Relaxed structures from a DFT study of an O vacancy near the interface of amorphous Al2O3 on β-Ga2O3(-201)

They can include metastable forms and reference structures, such as a clean host or a free molecule. Learned potentials proposed many of the starting structures, and made any amorphous part.

A reaction's end (Al48Ga60HO161, charge +1), relaxed in r2SCAN:
270
Lattice="10.5862 0 0 0.3246 10.5813 0 0 0 25.3893" pbc="T T T"
Al 0.462 9.93 0.029
Ga 5.973 8.675 0.127
Ga 3.681 6.652 0.215
Ga 9.883 2.251 0.348
Ga 7.832 0.137 0.421
Ga 1.693 4.231 0.441
O 3.38 4.851 0.827
O 5.449 6.937 0.791
O 7.604 9.072 1.045
O 0.988 2.669 1.094
O 0.399 5.51 1.078
O 4.766 9.945 1.108
O 9.595 0.463 1.184
O 3.884 1.906 1.241
O 6.211 4.011 1.161
O 8.39 6.129 1.168
O 6.655 1.424 1.271
O 2.615 7.683 1.288
O 10.49 8.485 1.315
O 1.852 10.423 1.318
O 8.824 3.377 1.421
Ga 6.462 5.877 2.019
Ga 4.345 3.755 2.085
Ga 2.083 1.595 2.231
Ga 1.043 7.176 2.242
Ga 8.695 8.017 2.186
Ga 3.218 9.268 2.164
Ga 5.076 0.783 2.414
Ga 7.277 2.889 2.479
Ga 9.39 4.938 2.477
Ga 10.848 10.104 2.63
O 4.947 5.299 3.134
O 2.773 3.2 3.175
O 7.128 7.35 3.165
O 3.324 0.38 3.302
O 5.512 2.518 3.337
O 9.899 6.706 3.265
O 7.674 4.629 3.361
O 2.074 6.026 3.436
O 4.289 8.185 3.426
O 1.496 8.823 3.409
O 0.637 1.067 3.498
O 9.267 9.436 3.465
O 6.455 10.252 3.523
O 8.327 1.763 3.613
O 10.525 3.928 3.586
Ga 3.79 6.489 3.948
Ga 5.992 8.528 4.011
Ga 10.016 2.258 4.145
Ga 1.667 4.35 4.07
Ga 7.8 0.093 4.152
Ga 9.76 6.876 5.13
Ga 3.203 0.521 5.152
Ga 5.385 2.645 5.187
Ga 7.567 4.765 5.202
Ga 1.391 8.949 5.243
O 4.898 0.964 5.74
O 7.075 3.085 5.771
O 9.264 5.207 5.753
O 0.85 7.279 5.754
O 3.071 9.438 5.764
O 4.234 3.835 5.949
O 1.499 4.484 5.942
O 3.673 6.603 5.865
O 5.87 8.709 5.903
O 7.694 0.255 5.999
O 2.075 1.712 5.979
O 9.879 2.388 6.001
O 6.42 5.957 5.953
O 8.617 8.048 5.961
O 10.805 10.16 5.987
Ga 4.859 5.381 6.931
Ga 1.907 6.23 6.949
Ga 4.108 8.349 6.932
Ga 0.516 1.128 6.981
Ga 8.122 2.015 6.995
Ga 2.688 3.252 6.974
Ga 10.301 4.136 6.984
Ga 7.059 7.487 6.956
Ga 9.245 9.581 6.981
Ga 6.266 10.476 6.969
O 9.333 0.766 7.995
O 6.578 1.431 8.034
O 0.924 2.901 8.003
O 8.748 3.544 8.046
O 3.115 5.021 7.981
O 0.361 5.649 8.023
O 5.286 7.123 7.969
O 2.542 7.771 7.964
O 7.465 9.231 7.997
O 4.732 9.885 7.997
O 1.548 0.067 8.232
O 3.728 2.198 8.23
O 5.896 4.324 8.222
O 8.085 6.427 8.235
O 10.275 8.524 8.232
Ga 3.249 0.504 8.756
Ga 5.418 2.639 8.767
Ga 7.59 4.756 8.782
Ga 9.787 6.846 8.787
Ga 1.394 8.956 8.763
Ga 9.197 0.914 9.836
Ga 2.982 5.162 9.836
Ga 5.17 7.262 9.82
Ga 7.344 9.392 9.848
Ga 0.772 3.059 9.852
O 0.295 1.368 10.409
O 2.482 3.484 10.405
O 4.676 5.593 10.418
O 6.855 7.706 10.418
O 9.04 9.822 10.415
H 8.142 1.974 10.454
O 5.858 0.012 10.64
O 3.129 0.654 10.629
O 1.837 6.357 10.644
O 4 8.441 10.599
O 1.257 9.098 10.63
O 5.373 2.761 10.653
O 10.209 4.258 10.66
O 7.49 4.837 10.671
O 9.659 6.995 10.666
Ga 1.348 0.282 11.614
Ga 4.617 9.96 11.613
Ga 3.49 2.424 11.657
Ga 5.7 4.54 11.666
Ga 0.299 5.809 11.676
Ga 7.882 6.694 11.698
Ga 2.46 7.881 11.658
Ga 10.091 8.751 11.654
Ga 6.332 1.508 11.784
Ga 8.712 3.847 11.816
O 1.965 1.814 12.632
O 4.144 3.955 12.641
O 10.711 10.291 12.63
O 4.688 1.188 12.747
O 6.983 3.251 12.703
O 6.337 6.064 12.68
O 8.531 8.206 12.665
O 2.875 9.613 12.659
O 7.537 0.468 12.776
O 9.703 2.573 12.767
O 1.302 4.69 12.844
O 9.115 5.467 12.801
O 0.688 7.541 12.778
O 5.685 8.916 12.821
O 3.474 6.844 12.931
Ga 9.229 0.902 13.354
Ga 0.812 3.014 13.382
Ga 7.362 9.374 13.415
Ga 2.979 5.151 13.453
Ga 5.169 7.271 13.461
Al 2.779 9.74 14.434
Al 6.893 3.382 14.542
Al 4.644 1.211 14.563
Al 9.14 5.529 14.636
Al 0.56 7.66 14.603
O 4.436 10.146 14.93
O 6.29 1.759 14.962
O 8.556 3.89 15.033
O 1.284 0.262 15.131
O 0.194 5.991 15.114
O 9.075 0.991 15.174
O 0.714 2.921 15.2
O 5.673 4.537 15.19
O 2.16 8.246 15.158
O 7.255 9.519 15.245
O 2.883 5.056 15.258
O 8.003 6.704 15.317
O 5.332 7.381 15.303
O 3.506 2.323 15.362
O 9.976 8.771 15.394
Al 6.428 6.084 15.925
Al 1.833 1.727 16.015
Al 7.288 0.695 16.122
Al 4.056 3.908 16.105
Al 9.634 2.752 16.208
Al 5.547 9.065 16.165
Al 10.496 10.368 16.171
Al 8.453 8.312 16.439
Al 1.362 5.176 16.453
O 5.615 0.16 17.029
O 7.95 2.302 17.009
Al 2.331 8.326 16.974
O 0.098 1.394 17.114
O 10.475 4.189 17.175
O 8.704 10.226 17.238
O 1.497 6.796 17.341
O 6.737 8.102 17.335
O 3.943 9.06 17.255
O 2.645 4.185 17.427
O 6.932 5.257 17.388
O 1.03 9.481 17.444
O 2.59 1.047 17.547
O 5.089 3.524 17.654
O 9.304 7.197 17.702
Al 4.078 0.152 17.921
Al 6.97 3.408 18.086
Al 1.06 0.445 18.296
Al 8.213 5.94 18.369
Al 3.806 4.114 18.726
Al 0.324 7.416 18.701
Al 7.786 0.516 18.845
Al 10.218 4.096 18.916
O 8.463 4.244 18.974
O 6.625 1.903 19.147
Al 6.615 8.26 19.12
O 10.696 5.739 19.554
O 2.096 7.901 19.616
O 4.37 0.436 19.664
O 4.17 5.559 19.659
O 7.476 6.797 19.722
O 4.913 8.334 19.712
O 7.538 9.618 19.716
O 0.468 2.861 19.847
O 9.146 0.679 19.892
O 10.294 8.579 19.925
O 1.166 0.165 19.959
O 3.486 2.928 19.993
Al 3.599 7.17 20.12
Al 5.217 2.058 20.277
Al 1.94 3.057 20.82
Al 4.409 9.707 20.8
Al 10.528 1.265 20.913
Al 1.228 9.096 20.855
Al 9.055 9.59 20.883
O 5.815 3.71 20.96
Al 5.027 5.289 21.338
Al 0.324 5.81 21.307
Al 7.983 6.485 21.4
O 1.662 4.648 21.668
O 9.239 5.227 21.837
O 4.082 6.85 21.803
O 2.91 9.415 21.77
O 8.643 8.021 21.931
O 10.599 10.229 21.926
O 5.399 1.463 21.972
O 1.569 1.814 21.956
O 0.904 7.315 22
O 6.404 6.229 22.078
O 5.541 9.306 22.087
O 9.495 2.2 22.239
O 8.142 10.541 22.321
Al 6.158 0.057 22.751
Al 5.607 3.124 22.761
O 4.287 4.393 22.76
Al 5.48 7.631 22.831
Al 8.891 3.727 22.9
Al 9.258 0.639 23.222
Al 2.647 4.748 23.17
O 7.192 3.693 23.489
Al 3.101 9.398 23.562
Al 1.737 1.709 23.681
Al 0.978 7.359 23.735
Al 8.624 8.278 23.683
O 6.915 7.951 23.998
O 3.054 0.52 24.105
O 2.061 3.396 24.154
O 2.191 6.119 24.219
O 9.865 7.03 24.244
O 4.264 8.144 24.193
O 1.524 8.941 24.266
O 0.237 1.018 24.364
O 5.271 2.408 24.409
O 9.752 4.135 24.415
O 9.409 9.718 24.41
O 6.199 10.488 24.507
O 8.259 1.664 24.683
Al 4.488 0.963 25.146
Al 6.819 2.873 25.145
Al 9.583 5.647 25.301

A reaction's end (Al48Ga60HO161, charge +1), relaxed in r2SCAN:
270
Lattice="10.5862 0 0 0.3246 10.5813 0 0 0 25.3893" pbc="T T T"
Al 0.461 9.928 0.031
Ga 5.968 8.675 0.127
Ga 3.676 6.653 0.219
Ga 7.828 0.138 0.423
Ga 9.879 2.25 0.35
Ga 1.688 4.231 0.442
O 3.376 4.852 0.828
O 5.444 6.938 0.791
O 7.601 9.072 1.042
O 0.984 2.669 1.093
O 0.396 5.509 1.08
O 4.761 9.948 1.106
O 9.59 0.464 1.183
O 3.88 1.908 1.24
O 6.207 4.014 1.16
O 8.386 6.128 1.167
O 6.652 1.427 1.268
O 2.608 7.686 1.289
O 10.485 8.485 1.315
O 1.846 10.424 1.319
O 8.817 3.379 1.416
Ga 6.458 5.877 2.018
Ga 4.34 3.756 2.085
Ga 2.077 1.597 2.233
Ga 1.036 7.18 2.246
Ga 8.69 8.017 2.187
Ga 3.211 9.271 2.164
Ga 5.067 0.787 2.416
Ga 7.273 2.891 2.479
Ga 9.385 4.938 2.479
Ga 10.841 10.107 2.631
O 4.94 5.302 3.133
O 2.767 3.202 3.175
O 7.121 7.353 3.159
O 3.314 0.382 3.3
O 5.506 2.522 3.332
O 9.893 6.706 3.266
O 7.668 4.63 3.36
O 2.067 6.027 3.435
O 4.282 8.187 3.421
O 1.484 8.826 3.413
O 0.628 1.069 3.498
O 9.258 9.441 3.462
O 6.449 10.255 3.516
O 8.323 1.766 3.614
O 10.517 3.926 3.587
Ga 3.781 6.492 3.945
Ga 5.985 8.53 4.005
Ga 1.658 4.352 4.07
Ga 7.792 0.096 4.151
Ga 10.011 2.257 4.157
Ga 9.754 6.874 5.132
Ga 3.178 0.53 5.152
Ga 5.373 2.652 5.181
Ga 7.557 4.767 5.202
Ga 1.373 8.956 5.249
O 4.879 0.971 5.726
O 7.063 3.089 5.771
O 9.255 5.206 5.755
O 0.842 7.281 5.758
O 3.055 9.443 5.76
O 4.223 3.841 5.948
O 1.485 4.49 5.941
O 6.407 5.971 5.928
O 3.659 6.61 5.861
O 8.611 8.056 5.943
O 5.858 8.713 5.892
O 7.676 0.262 5.998
O 2.043 1.718 5.971
O 9.862 2.392 6.012
O 10.788 10.17 5.997
Ga 4.844 5.403 6.916
Ga 7.053 7.49 6.934
Ga 4.096 8.356 6.931
Ga 0.49 1.137 7.007
Ga 8.106 2.017 7.004
Ga 2.659 3.26 6.96
Ga 10.284 4.136 6.999
Ga 1.898 6.234 6.96
Ga 9.23 9.589 6.984
Ga 6.248 10.481 6.955
O 9.291 0.774 8.027
O 6.533 1.453 8.017
O 0.909 2.903 8.016
O 3.108 5.023 7.988
O 0.354 5.647 8.024
O 5.276 7.132 7.97
O 2.53 7.781 7.962
O 7.461 9.219 7.97
O 4.72 9.892 7.974
O 8.728 3.546 8.058
O 1.533 0.075 8.232
O 3.69 2.202 8.201
O 5.893 4.366 8.192
O 8.086 6.435 8.213
O 10.262 8.524 8.228
Ga 3.241 0.501 8.742
Ga 5.364 2.697 8.691
Ga 7.583 4.776 8.786
Ga 9.784 6.844 8.78
Ga 1.377 8.965 8.756
Ga 5.16 7.237 9.833
Ga 7.386 9.283 9.816
Ga 9.065 0.97 9.893
Ga 0.787 3.024 9.878
Ga 2.998 5.125 9.854
O 0.222 1.355 10.418
O 2.51 3.443 10.421
O 4.695 5.558 10.435
O 6.868 7.635 10.409
O 9.045 9.781 10.433
O 3.123 0.634 10.6
O 5.43 2.735 10.588
O 4.045 8.451 10.632
O 1.27 9.084 10.622
O 6.231 10.508 10.578
O 10.233 4.237 10.69
O 7.517 4.847 10.665
O 1.867 6.346 10.652
O 9.677 6.976 10.659
Ga 6.844 1.502 11.021
Ga 1.352 0.272 11.583
Ga 10.119 8.718 11.629
Ga 3.562 2.357 11.675
Ga 5.745 4.496 11.692
Ga 0.328 5.801 11.677
Ga 7.894 6.659 11.7
Ga 2.499 7.885 11.652
Ga 4.667 10.024 11.65
Ga 8.728 3.853 11.848
O 1.955 1.8 12.606
O 4.178 3.918 12.647
O 10.712 10.261 12.621
O 4.622 1.106 12.716
O 7.046 3.347 12.721
O 6.349 6.061 12.696
O 8.55 8.194 12.655
O 2.862 9.598 12.657
O 9.72 2.566 12.802
O 9.148 5.481 12.812
O 0.697 7.533 12.778
O 5.705 8.9 12.829
O 7.485 0.521 12.877
O 1.326 4.689 12.856
O 3.481 6.829 12.94
Ga 9.319 0.889 13.381
Ga 0.843 3.011 13.377
Ga 3.012 5.125 13.444
Ga 7.371 9.288 13.443
Ga 5.171 7.258 13.459
H 6.966 1.068 13.557
Al 2.78 9.734 14.424
Al 4.616 1.194 14.487
Al 6.917 3.411 14.522
Al 9.159 5.536 14.642
Al 0.572 7.659 14.6
O 6.334 1.709 14.84
O 4.438 10.132 14.937
O 8.579 3.9 15.049
O 1.285 0.259 15.131
O 0.21 5.994 15.125
O 9.076 0.976 15.18
O 0.731 2.915 15.201
O 5.686 4.52 15.209
O 2.166 8.246 15.167
O 2.902 5.043 15.254
O 8.012 6.706 15.325
O 5.342 7.376 15.307
O 7.267 9.517 15.255
O 3.531 2.31 15.358
O 9.982 8.767 15.403
Al 6.435 6.081 15.932
Al 1.847 1.722 16.009
Al 4.065 3.897 16.108
Al 7.285 0.689 16.15
Al 9.646 2.763 16.209
Al 5.542 9.063 16.166
Al 10.502 10.362 16.187
Al 1.379 5.177 16.451
Al 8.463 8.302 16.455
O 5.622 0.18 17.015
O 7.92 2.31 16.971
Al 2.34 8.329 16.98
O 0.091 1.393 17.12
O 10.491 4.186 17.178
O 1.511 6.795 17.349
O 6.743 8.111 17.342
O 3.952 9.066 17.265
O 8.707 10.228 17.254
O 2.658 4.181 17.427
O 6.933 5.261 17.4
O 2.592 1.053 17.547
O 1.039 9.485 17.451
O 5.097 3.511 17.662
O 9.312 7.191 17.71
Al 4.085 0.163 17.914
Al 6.972 3.405 18.084
Al 1.063 0.453 18.302
Al 8.223 5.931 18.377
Al 3.814 4.109 18.731
Al 0.336 7.408 18.71
Al 7.791 0.499 18.869
Al 10.231 4.09 18.917
O 8.474 4.229 18.964
O 6.641 1.895 19.148
Al 6.619 8.249 19.128
O 10.701 5.733 19.558
O 2.1 7.896 19.621
O 4.381 0.433 19.659
O 4.175 5.555 19.661
O 7.484 6.788 19.729
O 4.917 8.327 19.716
O 7.542 9.605 19.73
O 0.478 2.853 19.847
O 9.156 0.672 19.901
O 10.3 8.574 19.93
O 1.174 0.162 19.964
O 3.492 2.922 19.996
Al 3.602 7.165 20.126
Al 5.227 2.055 20.276
Al 1.947 3.052 20.824
Al 4.415 9.706 20.798
Al 10.536 1.26 20.922
Al 1.234 9.093 20.859
Al 9.064 9.579 20.896
O 5.822 3.707 20.957
Al 5.032 5.285 21.34
Al 0.328 5.804 21.313
Al 7.988 6.481 21.409
O 1.667 4.643 21.669
O 9.242 5.221 21.838
O 4.084 6.844 21.808
O 2.917 9.413 21.77
O 8.648 8.016 21.939
O 10.606 10.223 21.932
O 5.406 1.459 21.971
O 1.573 1.81 21.961
O 0.908 7.31 22.003
O 6.406 6.226 22.081
O 5.546 9.302 22.086
O 9.5 2.196 22.241
O 8.147 10.538 22.323
Al 6.162 0.053 22.753
Al 5.611 3.119 22.762
O 4.29 4.385 22.756
Al 5.481 7.629 22.834
Al 8.893 3.721 22.903
Al 9.26 0.636 23.227
Al 2.652 4.746 23.173
O 7.194 3.691 23.49
Al 3.101 9.398 23.563
Al 1.738 1.708 23.686
Al 0.979 7.357 23.738
Al 8.625 8.274 23.691
O 6.915 7.948 24
O 3.055 0.519 24.105
O 2.062 3.395 24.156
O 2.193 6.118 24.219
O 9.867 7.026 24.246
O 4.265 8.146 24.193
O 1.524 8.94 24.267
O 0.237 1.017 24.366
O 5.272 2.405 24.408
O 9.755 4.131 24.416
O 9.41 9.716 24.411
O 6.199 10.486 24.507
O 8.259 1.662 24.681
Al 4.488 0.962 25.148
Al 6.819 2.872 25.148
Al 9.581 5.644 25.303

A reaction's end (Al48Ga60HO161, charge +1), relaxed in HSE06:
270
Lattice="10.5862 0 0 0.3246 10.5813 0 0 0 25.3893" pbc="T T T"
Al 0.462 9.935 0.024
Ga 5.97 8.684 0.113
Ga 3.674 6.659 0.21
Ga 9.877 2.254 0.348
Ga 7.835 0.144 0.42
Ga 1.686 4.236 0.431
O 3.372 4.856 0.816
O 5.445 6.945 0.773
O 7.604 9.079 1.029
O 0.987 2.671 1.079
O 0.396 5.515 1.07
O 4.763 9.952 1.105
O 9.595 0.466 1.175
O 3.884 1.908 1.238
O 6.21 4.013 1.156
O 8.391 6.132 1.167
O 6.653 1.43 1.263
O 2.614 7.687 1.291
O 10.487 8.491 1.317
O 1.847 10.426 1.319
O 8.824 3.381 1.423
Ga 6.453 5.888 2.004
Ga 4.339 3.762 2.074
Ga 2.076 1.602 2.226
Ga 1.039 7.186 2.241
Ga 8.69 8.026 2.18
Ga 3.216 9.275 2.155
Ga 5.07 0.792 2.407
Ga 7.272 2.899 2.471
Ga 9.382 4.945 2.473
Ga 10.845 10.108 2.624
O 4.938 5.312 3.113
O 7.116 7.363 3.145
O 2.764 3.212 3.159
O 3.319 0.388 3.299
O 5.508 2.523 3.333
O 9.894 6.712 3.265
O 7.67 4.633 3.361
O 2.071 6.032 3.435
O 4.286 8.19 3.423
O 1.486 8.83 3.409
O 0.624 1.078 3.483
O 9.256 9.451 3.45
O 6.45 10.259 3.517
O 8.32 1.771 3.611
O 10.52 3.934 3.582
Ga 3.785 6.495 3.942
Ga 5.987 8.536 4.004
Ga 7.793 0.103 4.147
Ga 10.008 2.266 4.14
Ga 1.661 4.357 4.063
Ga 9.766 6.87 5.131
Ga 3.207 0.515 5.151
Ga 5.39 2.64 5.185
Ga 7.571 4.759 5.202
Ga 1.395 8.944 5.242
O 4.902 0.96 5.733
O 9.267 5.203 5.747
O 0.855 7.275 5.749
O 7.078 3.081 5.767
O 3.074 9.432 5.757
O 1.506 4.479 5.937
O 3.68 6.597 5.861
O 5.875 8.702 5.898
O 7.697 0.249 5.996
O 2.083 1.701 5.988
O 9.884 2.383 5.998
O 4.243 3.825 5.961
O 6.43 5.947 5.965
O 8.626 8.039 5.97
O 10.814 10.15 5.995
Ga 4.862 5.377 6.933
Ga 1.909 6.227 6.949
Ga 4.11 8.347 6.93
Ga 0.519 1.124 6.979
Ga 8.123 2.014 6.995
Ga 2.69 3.248 6.973
Ga 10.303 4.133 6.984
Ga 7.062 7.484 6.956
Ga 9.248 9.578 6.979
Ga 6.268 10.474 6.967
O 9.333 0.764 7.991
O 6.574 1.434 8.023
O 0.923 2.903 8.005
O 8.745 3.547 8.036
O 3.113 5.022 7.984
O 0.356 5.653 8.013
O 5.285 7.124 7.97
O 2.538 7.774 7.954
O 7.463 9.231 7.998
O 4.727 9.889 7.985
O 1.55 0.064 8.236
O 3.73 2.196 8.236
O 5.899 4.32 8.23
O 8.086 6.424 8.241
O 10.277 8.522 8.237
Ga 3.249 0.504 8.758
Ga 5.42 2.637 8.771
Ga 7.591 4.754 8.786
Ga 9.786 6.846 8.789
Ga 1.395 8.954 8.764
Ga 9.207 0.901 9.833
Ga 2.988 5.153 9.84
Ga 5.175 7.253 9.823
Ga 0.775 3.052 9.856
Ga 7.347 9.387 9.852
O 0.3 1.362 10.407
H 8.148 1.969 10.445
O 2.484 3.478 10.406
O 4.681 5.586 10.416
O 6.857 7.702 10.419
O 9.042 9.815 10.415
O 3.136 0.643 10.633
O 4.009 8.427 10.614
O 1.264 9.088 10.634
O 5.864 0 10.656
O 5.38 2.752 10.658
O 10.219 4.248 10.676
O 7.497 4.828 10.675
O 1.849 6.345 10.661
O 9.665 6.986 10.67
Ga 1.35 0.275 11.617
Ga 4.619 9.949 11.618
Ga 3.49 2.419 11.663
Ga 5.703 4.535 11.669
Ga 0.304 5.803 11.682
Ga 7.884 6.692 11.702
Ga 2.465 7.873 11.667
Ga 10.094 8.746 11.658
Ga 6.325 1.501 11.8
Ga 8.716 3.849 11.828
O 1.961 1.813 12.626
O 4.14 3.956 12.634
O 10.706 10.293 12.622
O 6.985 3.249 12.711
O 6.335 6.064 12.674
O 8.527 8.207 12.66
O 2.876 9.608 12.665
O 7.537 0.465 12.786
O 4.686 1.189 12.76
O 9.702 2.568 12.773
O 9.116 5.465 12.809
O 0.687 7.54 12.786
O 5.686 8.913 12.832
O 1.302 4.684 12.856
O 3.477 6.838 12.945
Ga 9.228 0.899 13.357
Ga 0.81 3.007 13.384
Ga 7.362 9.372 13.422
Ga 2.979 5.145 13.458
Ga 5.172 7.267 13.466
Al 2.781 9.734 14.44
Al 4.646 1.206 14.578
Al 6.898 3.377 14.552
Al 9.146 5.525 14.644
Al 0.559 7.658 14.612
O 4.436 10.143 14.935
O 6.292 1.755 14.969
O 8.56 3.888 15.038
O 1.286 0.251 15.136
O 0.197 5.991 15.122
O 9.077 0.983 15.177
O 0.714 2.901 15.2
O 5.679 4.531 15.201
O 2.157 8.245 15.166
O 2.883 5.04 15.261
O 8.01 6.697 15.327
O 5.346 7.376 15.306
O 7.259 9.514 15.251
O 3.509 2.315 15.378
O 9.976 8.767 15.404
Al 6.436 6.078 15.929
Al 1.831 1.713 16.017
Al 7.292 0.691 16.127
Al 4.056 3.903 16.12
Al 9.641 2.746 16.211
Al 5.553 9.061 16.171
Al 10.496 10.365 16.175
Al 8.453 8.311 16.448
Al 1.373 5.178 16.463
O 5.612 0.153 17.028
O 7.953 2.302 17.007
Al 2.328 8.33 16.98
O 0.1 1.386 17.115
O 10.492 4.18 17.176
O 8.702 10.229 17.243
O 1.495 6.801 17.346
O 6.743 8.103 17.341
O 3.943 9.055 17.255
O 2.663 4.204 17.437
O 6.932 5.259 17.394
O 1.028 9.48 17.448
O 2.586 1.036 17.547
O 5.095 3.53 17.665
O 9.303 7.2 17.71
Al 4.077 0.145 17.918
Al 6.975 3.409 18.082
Al 1.059 0.441 18.296
Al 8.21 5.945 18.371
Al 3.817 4.124 18.739
Al 0.324 7.416 18.705
Al 7.785 0.515 18.85
Al 10.22 4.101 18.913
O 8.467 4.249 18.962
O 6.629 1.907 19.145
Al 6.619 8.262 19.123
O 10.691 5.742 19.556
O 2.1 7.906 19.616
O 4.369 0.441 19.659
O 4.171 5.568 19.671
O 7.475 6.798 19.725
O 4.915 8.341 19.711
O 7.542 9.618 19.718
O 0.461 2.866 19.849
O 9.141 0.678 19.899
O 10.301 8.583 19.925
O 1.159 0.171 19.959
O 3.481 2.934 19.995
Al 3.602 7.179 20.128
Al 5.218 2.063 20.273
Al 1.933 3.061 20.817
Al 1.229 9.102 20.848
Al 4.411 9.713 20.796
Al 10.523 1.268 20.915
Al 9.061 9.592 20.882
O 5.806 3.714 20.96
Al 5.025 5.295 21.344
Al 0.317 5.81 21.308
Al 7.982 6.487 21.402
O 1.658 4.651 21.663
O 9.233 5.226 21.836
O 4.088 6.859 21.805
O 2.912 9.419 21.762
O 8.648 8.021 21.925
O 10.598 10.231 21.924
O 5.41 1.467 21.965
O 1.56 1.821 21.953
O 0.903 7.31 21.999
O 6.402 6.235 22.077
O 5.537 9.316 22.083
O 9.489 2.2 22.242
O 8.144 10.53 22.33
Al 6.158 0.061 22.75
Al 5.602 3.126 22.756
O 4.282 4.397 22.758
Al 5.48 7.643 22.824
Al 8.884 3.726 22.904
Al 9.259 0.639 23.22
Al 2.643 4.754 23.163
O 7.185 3.687 23.487
Al 3.101 9.404 23.553
Al 1.73 1.716 23.676
Al 0.975 7.365 23.73
Al 8.624 8.294 23.671
O 6.915 7.968 23.984
O 3.047 0.527 24.097
O 2.05 3.405 24.144
O 2.192 6.126 24.211
O 9.862 7.039 24.239
O 4.264 8.155 24.185
O 1.525 8.944 24.262
O 0.234 1.023 24.361
O 5.265 2.409 24.402
O 9.737 4.145 24.414
O 9.414 9.723 24.407
O 6.188 10.493 24.501
O 8.258 1.668 24.684
Al 4.482 0.966 25.14
Al 6.812 2.868 25.14
Al 9.581 5.657 25.297
